Relaxed crystal structures

LaRu2Si2N (I4/mmm), relaxed in r2SCAN:
{"group": "I4/mmm", "cell": {"a": 4.103, "c": 11.423}, "sites": [["La", "2a", 0, 0, 0], ["Ru", "4d", 0, 0.5, 0.25], ["Si", "4e", 0, 0, 0.3481], ["N", "2b", 0, 0, 0.5]]}
